Relaxed structures from a DFT study of Ni on Ge's site at the 90° Shockley partial in Ge (Fd-3m)

They can include metastable forms and reference structures, such as a clean host or a free molecule. Learned potentials proposed many of the starting structures, and made any amorphous part.

The defect in the dipole's cell (Ge575Ni, net moment 2 μB), relaxed in r2SCAN:
576
Lattice="19.6782 -19.7375 0.0104 21.9969 19.7375 -0.0297 0 0 16.0607" pbc="T T T"
Ge 20.502 -16.858 0.014
Ge 22.784 -16.02 0.013
Ge 15.733 -13.566 0.012
Ge 22.693 -13.559 0.009
Ge 18.051 -12.738 0.013
Ge 24.972 -12.693 0.007
Ge 11.007 -10.296 0.016
Ge 18.02 -10.27 0.009
Ge 24.947 -10.248 0.003
Ge 20.342 -9.45 0.007
Ge 20.374 -6.986 0.008
Ge 27.27 -6.988 -0.005
Ge 15.731 -6.159 0.002
Ge 22.698 -6.161 0.003
Ge 29.578 -6.19 0.017
Ge 8.611 -6.145 0.009
Ge 15.834 -3.689 0.003
Ge 22.805 -3.697 0.004
Ge 29.612 -3.744 0.025
Ge 3.829 -2.881 0.02
Ge 18.206 -2.877 0.002
Ge 25.135 -2.87 -0.008
Ge 18.521 -0.424 0.009
Ge 1.127 0.411 0.031
Ge 20.854 0.422 -0.011
Ge 35.523 2.818 0.003
Ge 7.672 2.918 -0.005
Ge 21.151 2.875 -0.001
Ge 14.358 3.02 0.016
Ge 30.619 3.587 0.037
Ge 23.498 3.707 -0.002
Ge 37.825 3.705 -0.005
Ge 16.661 3.766 0.002
Ge 30.646 6.091 0.011
Ge 16.724 6.203 0.005
Ge 23.608 6.169 -0.005
Ge 32.996 6.935 -0.012
Ge 19.031 7.006 -0.006
Ge 25.949 6.977 -0.002
Ge 25.979 9.447 -0.009
Ge 12.162 9.458 -0.014
Ge 19.052 9.455 -0.001
Ge 14.463 10.253 0.021
Ge 21.356 10.277 -0.011
Ge 28.314 10.259 0.007
Ge 21.318 12.733 -0.011
Ge 28.289 12.738 -0.006
Ge 16.726 13.503 -0.017
Ge 23.623 13.557 -0.016
Ge 23.524 16.018 -0.014
Ge 18.9 16.825 -0.019
Ge 3.493 -0.417 0.082
Ge 7.949 0.449 0.072
Ge 14.437 12.685 0.056
Ge 31.924 -2.986 0.153
Ge 13.925 0.643 0.275
Ge 32.484 -0.643 0.681
Ge 11.604 0.649 1.304
Ge 34.794 -0.633 1.723
Ge 11.042 3.002 1.841
Ge 12.197 -6.083 1.943
Ge 12.234 -3.577 1.875
Ge 24.338 0.411 1.936
Ge 8.716 7.069 1.937
Ge 17.043 -16.858 2.021
Ge 19.338 -16.019 2.024
Ge 19.232 -13.559 2.018
Ge 26.123 -13.525 1.999
Ge 14.502 -12.796 2.018
Ge 21.535 -12.733 2.015
Ge 14.501 -10.299 2.01
Ge 21.502 -10.273 2.011
Ge 28.379 -10.246 1.983
Ge 16.839 -9.464 2.019
Ge 30.694 -9.493 2.002
Ge 9.838 -9.437 2.025
Ge 23.805 -9.437 2.012
Ge 30.686 -7.075 2.009
Ge 16.875 -6.983 2.021
Ge 23.834 -6.983 2.011
Ge 9.844 -6.927 2.012
Ge 19.219 -6.169 2.017
Ge 26.143 -6.163 2.003
Ge 5.033 -3.692 2.034
Ge 19.327 -3.701 2.021
Ge 26.236 -3.706 2.005
Ge 35.225 -3.022 2.009
Ge 21.675 -2.872 2.009
Ge 28.55 -2.908 2.041
Ge 7.355 -2.829 2.043
Ge 14.678 -2.815 1.987
Ge 21.966 -0.416 1.99
Ge 28.806 -0.445 1.958
Ge 17.491 0.426 2.039
Ge 39.367 0.413 1.987
Ge 4.263 2.886 2.014
Ge 17.719 2.883 2.015
Ge 24.657 2.865 1.993
Ge 34.17 3.53 2
Ge 27.051 3.649 1.988
Ge 20.041 3.709 2.01
Ge 6.508 3.769 1.98
Ge 13.272 3.898 1.997
Ge 27.126 6.132 1.996
Ge 34.157 6.052 1.992
Ge 20.146 6.167 2.007
Ge 13.3 6.304 2.011
Ge 29.489 6.923 2.037
Ge 15.611 7.034 2.014
Ge 22.468 6.996 2.004
Ge 29.506 9.427 2.014
Ge 15.614 9.461 2.026
Ge 22.501 9.456 2.004
Ge 17.908 10.277 2.008
Ge 24.823 10.276 2.001
Ge 17.87 12.721 2.007
Ge 24.794 12.744 2
Ge 20.157 13.551 2
Ge 27.115 13.576 2.002
Ge 20.054 16.002 1.991
Ge 22.333 16.842 1.992
Ge 22.016 19.305 2.002
Ge 32.975 -6.283 2.102
Ge 15.178 -0.384 2.085
Ge 4.668 0.433 2.088
Ge 31.708 2.764 2.113
Ge 32.959 -3.859 2.161
Ge 7.083 -0.357 2.196
Ge 31.101 0.355 2.414
Ge 11.741 -0.357 3.607
Ge 35.76 0.35 3.827
Ge 11.13 -2.765 3.909
Ge 38.175 -0.444 3.937
Ge 27.664 0.386 3.938
Ge 9.886 3.855 3.861
Ge 9.873 6.279 3.921
Ge 20.511 -16.853 4.031
Ge 22.79 -16.012 4.031
Ge 15.725 -13.585 4.02
Ge 22.689 -13.559 4.023
Ge 18.046 -12.752 4.023
Ge 24.976 -12.727 4.017
Ge 11.005 -10.304 4.027
Ge 18.02 -10.284 4.021
Ge 24.939 -10.282 4.015
Ge 20.342 -9.46 4.019
Ge 27.232 -9.463 3.998
Ge 13.334 -9.429 4.008
Ge 20.376 -6.996 4.019
Ge 27.235 -7.034 4.009
Ge 13.351 -6.924 3.985
Ge 29.546 -6.305 4.013
Ge 22.696 -6.164 4.017
Ge 8.681 -6.057 4.03
Ge 15.713 -6.13 4.026
Ge 29.572 -3.899 4.026
Ge 36.339 -3.775 4.044
Ge 22.801 -3.704 4.013
Ge 15.789 -3.648 4.034
Ge 8.67 -3.535 4.023
Ge 3.8 -2.891 4.031
Ge 18.183 -2.862 4.029
Ge 25.122 -2.878 4.01
Ge 3.475 -0.426 4.036
Ge 25.349 -0.417 3.986
Ge 1.148 0.42 4.011
Ge 20.872 0.42 4.033
Ge 28.16 2.819 4.037
Ge 35.485 2.822 3.98
Ge 14.294 2.909 3.982
Ge 21.164 2.876 4.016
Ge 7.62 3.017 4.014
Ge 16.606 3.713 4.019
Ge 23.513 3.703 4.002
Ge 37.807 3.683 3.989
Ge 16.702 6.167 4.021
Ge 23.62 6.171 4.008
Ge 32.995 6.924 4.011
Ge 19.013 6.982 4.017
Ge 25.965 6.983 4.002
Ge 12.161 7.072 4.015
Ge 19.041 9.436 4.013
Ge 12.156 9.491 4.023
Ge 25.999 9.463 4.008
Ge 14.472 10.243 4.044
Ge 21.345 10.266 4.015
Ge 28.339 10.294 4.014
Ge 21.308 12.722 4.01
Ge 28.337 12.791 4.006
Ge 16.725 13.519 4.027
Ge 23.612 13.546 4.009
Ge 23.504 16.004 3.999
Ge 18.907 16.839 4.002
Ge 18.5 -0.408 4.086
Ge 14.034 0.447 4.064
Ge 30.606 3.577 4.149
Ge 30.64 6.082 4.081
Ge 14.454 12.665 4.076
Ge 31.802 -3.004 4.182
Ge 8.048 0.628 4.3
Ge 31.238 -0.651 4.718
Ge 10.358 0.64 5.341
Ge 28.917 -0.642 5.748
Ge 39.349 0.406 5.942
Ge 10.921 2.982 5.87
Ge 17.014 -16.866 6.032
Ge 19.318 -16.031 6.036
Ge 19.221 -13.569 6.034
Ge 26.122 -13.51 6.039
Ge 14.55 -12.743 6.027
Ge 21.526 -12.744 6.032
Ge 14.525 -10.264 6.013
Ge 21.491 -10.285 6.03
Ge 28.386 -10.256 6.001
Ge 23.794 -9.457 6.022
Ge 30.687 -9.461 6.038
Ge 9.836 -9.444 6.036
Ge 16.858 -9.448 6.025
Ge 16.89 -6.977 6.022
Ge 23.816 -7.007 6.025
Ge 30.682 -7.04 6.045
Ge 9.844 -6.939 6.033
Ge 19.231 -6.167 6.025
Ge 26.121 -6.201 6.018
Ge 12.192 -6.091 6.009
Ge 26.183 -3.763 6.021
Ge 5.016 -3.715 6.027
Ge 19.341 -3.703 6.024
Ge 12.221 -3.588 5.984
Ge 28.487 -3.02 6.007
Ge 21.688 -2.871 6.023
Ge 35.174 -2.924 6.029
Ge 7.317 -2.824 6.019
Ge 34.893 -0.455 5.951
Ge 21.984 -0.416 6.034
Ge 24.316 0.433 6.018
Ge 4.268 2.898 6.028
Ge 17.706 2.876 6.029
Ge 24.63 2.892 6.027
Ge 13.232 3.743 5.998
Ge 20.036 3.704 6.02
Ge 27.004 3.695 6.023
Ge 34.312 3.664 6.025
Ge 6.519 3.792 6.043
Ge 34.227 6.141 6.014
Ge 13.268 6.189 6.006
Ge 20.148 6.168 6.028
Ge 27.102 6.166 6.028
Ge 8.731 7.048 5.956
Ge 15.576 6.989 6.03
Ge 22.474 6.992 6.02
Ge 15.604 9.428 6.049
Ge 22.485 9.458 6.041
Ge 29.494 9.454 6.032
Ge 17.911 10.242 6.029
Ge 24.817 10.253 6.023
Ge 17.879 12.684 6.019
Ge 24.788 12.723 6.016
Ge 20.163 13.534 6.028
Ge 27.105 13.556 6.012
Ge 20.065 16 6.015
Ge 22.343 16.844 6.01
Ge 22.036 19.313 5.982
Ge 32.983 -6.268 6.089
Ge 32.956 -3.846 6.141
Ge 14.632 -2.814 6.067
Ge 6.803 -0.386 6.129
Ge 4.499 0.429 6.068
Ge 17.32 0.431 6.095
Ge 31.988 2.8 6.138
Ge 29.459 6.967 6.054
Ge 14.894 -0.346 6.203
Ge 32.615 0.387 6.433
Ge 10.228 -0.389 7.62
Ge 10.851 -2.802 7.916
Ge 27.947 0.349 7.85
Ge 36.041 0.379 7.925
Ge 9.889 3.842 7.911
Ge 20.501 -16.858 8.045
Ge 22.784 -16.02 8.044
Ge 15.733 -13.565 8.042
Ge 22.692 -13.56 8.04
Ge 18.051 -12.737 8.043
Ge 24.972 -12.694 8.037
Ge 11.006 -10.296 8.046
Ge 18.02 -10.269 8.04
Ge 24.947 -10.249 8.034
Ge 13.343 -9.455 8.024
Ge 20.342 -9.45 8.037
Ge 27.249 -9.431 8.009
Ge 13.376 -6.966 8
Ge 20.374 -6.985 8.038
Ge 27.27 -6.99 8.025
Ge 15.731 -6.159 8.032
Ge 22.698 -6.161 8.034
Ge 29.579 -6.191 8.047
Ge 8.613 -6.144 8.038
Ge 36.327 -3.801 8.011
Ge 8.528 -3.668 8.028
Ge 15.833 -3.689 8.033
Ge 22.805 -3.697 8.035
Ge 18.205 -2.878 8.032
Ge 25.136 -2.872 8.026
Ge 18.52 -0.424 8.04
Ge 25.521 -0.424 7.958
Ge 38.343 -0.441 7.986
Ge 20.854 0.421 8.02
Ge 28.205 2.818 7.987
Ge 35.523 2.818 8.034
Ge 7.672 2.918 8.025
Ge 21.152 2.878 8.034
Ge 14.357 3.02 8.047
Ge 23.491 3.723 8.038
Ge 37.825 3.705 8.025
Ge 16.66 3.766 8.034
Ge 30.645 6.092 8.045
Ge 16.725 6.203 8.037
Ge 9.865 6.264 7.965
Ge 32.995 6.935 8.019
Ge 12.165 7.037 8.009
Ge 19.028 7.013 8.039
Ge 25.937 6.995 8.034
Ge 12.164 9.458 8.017
Ge 19.095 9.463 8.037
Ge 28.307 10.261 8.041
Ge 21.331 12.683 8.032
Ge 28.291 12.738 8.027
Ge 16.731 13.501 8.019
Ge 23.622 13.548 8.031
Ge 23.524 16.014 8.018
Ge 18.902 16.825 8.016
Ge 29.613 -3.745 8.056
Ge 3.83 -2.884 8.051
Ge 3.492 -0.418 8.112
Ge 1.127 0.41 8.061
Ge 7.949 0.449 8.102
Ge 30.619 3.588 8.069
Ge 23.589 6.202 8.062
Ge 25.962 9.466 8.061
Ge 21.443 10.201 8.149
Ge 14.466 10.253 8.055
Ge 14.441 12.685 8.087
Ge 31.924 -2.986 8.183
Ge 13.924 0.642 8.306
Ge 32.484 -0.643 8.712
Ge 11.604 0.649 9.335
Ge 34.794 -0.634 9.753
Ge 12.232 -3.579 9.905
Ge 11.042 3.002 9.871
Ge 19.232 -13.558 10.048
Ge 26.123 -13.526 10.029
Ge 14.502 -12.795 10.048
Ge 21.535 -12.733 10.045
Ge 14.5 -10.298 10.04
Ge 21.501 -10.273 10.042
Ge 28.378 -10.247 10.013
Ge 16.839 -9.463 10.049
Ge 30.693 -9.494 10.032
Ge 23.805 -9.438 10.042
Ge 30.686 -7.075 10.039
Ge 23.834 -6.984 10.041
Ge 9.843 -6.927 10.042
Ge 19.219 -6.169 10.047
Ge 26.144 -6.166 10.033
Ge 12.197 -6.084 9.973
Ge 26.237 -3.71 10.035
Ge 35.226 -3.023 10.039
Ge 21.675 -2.872 10.039
Ge 14.676 -2.818 10.018
Ge 21.967 -0.413 10.02
Ge 28.807 -0.446 9.989
Ge 24.338 0.415 9.966
Ge 39.368 0.414 10.017
Ge 4.262 2.885 10.045
Ge 17.716 2.879 10.045
Ge 24.655 2.875 10.024
Ge 34.171 3.53 10.03
Ge 20.035 3.705 10.041
Ge 27.05 3.659 10.018
Ge 6.508 3.767 10.01
Ge 13.272 3.899 10.028
Ge 27.117 6.142 10.026
Ge 34.157 6.053 10.022
Ge 20.167 6.169 10.038
Ge 13.301 6.304 10.041
Ge 15.612 7.035 10.045
Ge 8.715 7.068 9.968
Ge 22.433 7.141 10.035
Ni 22.518 9.445 10.034
Ge 29.502 9.431 10.044
Ge 24.674 10.24 10.03
Ge 17.926 10.267 10.04
Ge 17.881 12.714 10.037
Ge 24.804 12.717 10.03
Ge 20.176 13.533 10.031
Ge 27.116 13.575 10.033
Ge 20.058 15.992 10.022
Ge 22.335 16.838 10.022
Ge 22.015 19.304 10.032
Ge 17.043 -16.857 10.052
Ge 19.338 -16.018 10.054
Ge 9.836 -9.437 10.055
Ge 16.874 -6.982 10.052
Ge 32.976 -6.283 10.132
Ge 5.033 -3.692 10.064
Ge 19.327 -3.7 10.051
Ge 28.551 -2.909 10.072
Ge 7.356 -2.828 10.073
Ge 15.176 -0.387 10.115
Ge 4.668 0.431 10.118
Ge 17.488 0.422 10.069
Ge 31.709 2.764 10.143
Ge 29.483 6.925 10.067
Ge 15.625 9.462 10.057
Ge 32.959 -3.86 10.192
Ge 7.083 -0.356 10.227
Ge 31.102 0.355 10.445
Ge 11.74 -0.357 11.638
Ge 11.129 -2.765 11.94
Ge 35.76 0.349 11.857
Ge 9.887 3.855 11.892
Ge 21.428 10.187 11.914
Ge 24.976 -12.729 12.047
Ge 24.938 -10.283 12.045
Ge 20.342 -9.46 12.049
Ge 27.232 -9.464 12.028
Ge 13.333 -9.429 12.039
Ge 20.376 -6.996 12.049
Ge 27.235 -7.036 12.039
Ge 13.35 -6.924 12.016
Ge 29.546 -6.306 12.043
Ge 22.696 -6.164 12.046
Ge 22.802 -3.704 12.043
Ge 25.123 -2.879 12.037
Ge 25.35 -0.418 12.013
Ge 38.174 -0.444 11.965
Ge 1.148 0.419 12.042
Ge 27.665 0.387 11.967
Ge 35.485 2.822 12.01
Ge 14.293 2.908 12.012
Ge 21.164 2.878 12.043
Ge 7.62 3.017 12.045
Ge 16.605 3.712 12.047
Ge 23.504 3.72 12.023
Ge 37.807 3.683 12.019
Ge 23.601 6.206 12.005
Ge 9.872 6.279 11.952
Ge 32.995 6.924 12.041
Ge 19.009 6.991 12.033
Ge 25.952 7.001 12.028
Ge 12.161 7.072 12.045
Ge 19.081 9.445 12.041
Ge 25.98 9.483 11.997
Ge 28.331 10.295 12.041
Ge 21.321 12.67 12.029
Ge 28.34 12.79 12.034
Ge 23.61 13.537 12.024
Ge 23.503 16 12.029
Ge 18.907 16.838 12.027
Ge 20.51 -16.854 12.061
Ge 22.79 -16.013 12.062
Ge 15.725 -13.584 12.05
Ge 22.688 -13.56 12.053
Ge 18.045 -12.751 12.053
Ge 11.004 -10.303 12.057
Ge 18.02 -10.283 12.051
Ge 8.683 -6.057 12.061
Ge 15.712 -6.131 12.057
Ge 29.572 -3.9 12.056
Ge 36.338 -3.778 12.073
Ge 15.787 -3.648 12.065
Ge 8.67 -3.535 12.054
Ge 3.8 -2.894 12.061
Ge 18.182 -2.863 12.06
Ge 3.474 -0.427 12.067
Ge 18.499 -0.408 12.117
Ge 14.033 0.446 12.094
Ge 20.871 0.419 12.063
Ge 28.16 2.82 12.064
Ge 30.639 6.084 12.108
Ge 16.702 6.166 12.051
Ge 12.157 9.491 12.052
Ge 14.473 10.242 12.07
Ge 14.456 12.664 12.105
Ge 16.729 13.516 12.051
Ge 31.802 -3.004 12.212
Ge 30.606 3.578 12.178
Ge 8.047 0.628 12.331
Ge 31.238 -0.652 12.748
Ge 10.358 0.639 13.372
Ge 28.916 -0.642 13.777
Ge 10.921 2.981 13.901
Ge 14.525 -10.264 14.044
Ge 28.386 -10.256 14.031
Ge 26.121 -6.202 14.047
Ge 12.192 -6.091 14.04
Ge 26.182 -3.763 14.05
Ge 12.22 -3.588 14.015
Ge 28.486 -3.02 14.037
Ge 7.317 -2.825 14.05
Ge 34.892 -0.455 13.982
Ge 24.315 0.433 14.038
Ge 39.349 0.405 13.971
Ge 24.631 2.894 14.046
Ge 13.231 3.743 14.028
Ge 20.036 3.705 14.048
Ge 27.004 3.696 14.047
Ge 34.227 6.141 14.044
Ge 13.267 6.188 14.037
Ge 20.147 6.168 14.041
Ge 27.102 6.166 14.043
Ge 8.731 7.048 13.987
Ge 22.473 6.993 14.04
Ge 22.484 9.459 14.021
Ge 17.907 10.242 14.044
Ge 24.816 10.252 14.032
Ge 17.878 12.684 14.046
Ge 24.788 12.723 14.034
Ge 20.162 13.534 14.031
Ge 27.105 13.555 14.04
Ge 20.064 16 14.035
Ge 22.342 16.843 14.037
Ge 22.036 19.313 14.012
Ge 17.014 -16.867 14.062
Ge 19.318 -16.031 14.066
Ge 19.221 -13.569 14.064
Ge 26.121 -13.51 14.069
Ge 14.55 -12.743 14.058
Ge 21.526 -12.744 14.062
Ge 21.491 -10.285 14.06
Ge 23.794 -9.457 14.052
Ge 30.687 -9.461 14.067
Ge 9.836 -9.444 14.067
Ge 16.859 -9.448 14.056
Ge 16.89 -6.977 14.053
Ge 23.816 -7.007 14.055
Ge 30.682 -7.04 14.075
Ge 9.844 -6.938 14.064
Ge 32.982 -6.268 14.117
Ge 19.231 -6.166 14.055
Ge 5.016 -3.715 14.058
Ge 19.341 -3.703 14.054
Ge 21.688 -2.871 14.052
Ge 35.173 -2.924 14.057
Ge 14.632 -2.814 14.098
Ge 21.984 -0.416 14.064
Ge 4.499 0.429 14.099
Ge 17.319 0.431 14.127
Ge 4.268 2.898 14.058
Ge 17.706 2.876 14.057
Ge 34.312 3.664 14.055
Ge 6.519 3.792 14.073
Ge 15.575 6.989 14.058
Ge 29.46 6.967 14.081
Ge 15.602 9.428 14.074
Ge 29.494 9.454 14.057
Ge 32.956 -3.846 14.172
Ge 6.802 -0.386 14.16
Ge 14.894 -0.346 14.233
Ge 31.988 2.8 14.167
Ge 32.614 0.387 14.463
Ge 10.228 -0.39 15.651
Ge 10.851 -2.803 15.946
Ge 27.947 0.349 15.879
Ge 9.888 3.842 15.942
Ge 27.249 -9.43 16.039
Ge 13.377 -6.966 16.031
Ge 36.326 -3.799 16.041
Ge 25.519 -0.422 15.985
Ge 38.343 -0.441 16.014
Ge 36.04 0.379 15.955
Ge 28.205 2.818 16.014
Ge 9.865 6.264 15.996
Ge 12.164 7.037 16.04
Ge 13.344 -9.455 16.054
Ge 8.528 -3.669 16.059
